Relaxed crystal structures

MgTiO2 (P63/mmc), relaxed in r2SCAN:
{"group": "P6_3/mmc", "cell": {"a": 2.892, "c": 10.324}, "sites": [["Mg", "2a", 0, 0, 0], ["Ti", "2d", "1/3", "2/3", 0.75], ["O", "4f", "1/3", "2/3", 0.1161]]}

MgTi2O3 (R-3m), relaxed in r2SCAN:
{"group": "R-3m", "cell": {"a": 2.868, "c": 23.796}, "sites": [["Mg", "3a", 0, 0, 0], ["Ti", "6c", 0, 0, 0.2244], ["O", "6c", 0, 0, 0.3839], ["O", "3b", 0, 0, 0.5]]}

Mg2TiO3 (P-6m2), relaxed in r2SCAN:
{"group": "P-6m2", "cell": {"a": 2.903, "c": 7.696}, "sites": [["Ti", "1a", 0, 0, 0], ["O", "2h", "1/3", "2/3", 0.1794], ["Mg", "2i", "2/3", "1/3", 0.3342], ["O", "1b", 0, 0, 0.5]]}

Mg2TiO3 (P-6m2), relaxed in r2SCANh:
{"group": "P-6m2", "cell": {"a": 2.893, "c": 7.674}, "sites": [["Ti", "1a", 0, 0, 0], ["O", "2h", "1/3", "2/3", 0.1794], ["Mg", "2i", "2/3", "1/3", 0.3343], ["O", "1b", 0, 0, 0.5]]}

Mg5Ti3O8 (P-6m2), relaxed in r2SCAN:
{"group": "P-6m2", "cell": {"a": 2.906, "c": 20.473}, "sites": [["Mg", "1a", 0, 0, 0], ["Mg", "2g", 0, 0, 0.2547], ["Mg", "2h", "1/3", "2/3", 0.3743], ["Ti", "2i", "2/3", "1/3", 0.129], ["Ti", "1f", "2/3", "1/3", 0.5], ["O", "2h", "1/3", "2/3", 0.0621], ["O", "2h", "1/3", "2/3", 0.1964], ["O", "2i", "2/3", "1/3", 0.3145], ["O", "2g", 0, 0, 0.4326]]}

Mg2TiO3 (R3m), relaxed in r2SCAN:
{"group": "R3m", "cell": {"a": 2.905, "c": 23.055}, "sites": [["Ti", "3a", 0, 0, 0], ["Mg", "3a", 0, 0, 0.1161], ["Mg", "3a", 0, 0, 0.5554], ["O", "3a", 0, 0, 0.3945], ["O", "3a", 0, 0, 0.835], ["O", "3a", 0, 0, 0.2732]]}

MgTiO2 (P-6m2), relaxed in r2SCAN:
{"group": "P-6m2", "cell": {"a": 2.875, "c": 5.299}, "sites": [["Mg", "1a", 0, 0, 0], ["Ti", "1f", "2/3", "1/3", 0.5], ["O", "2h", "1/3", "2/3", 0.2402]]}
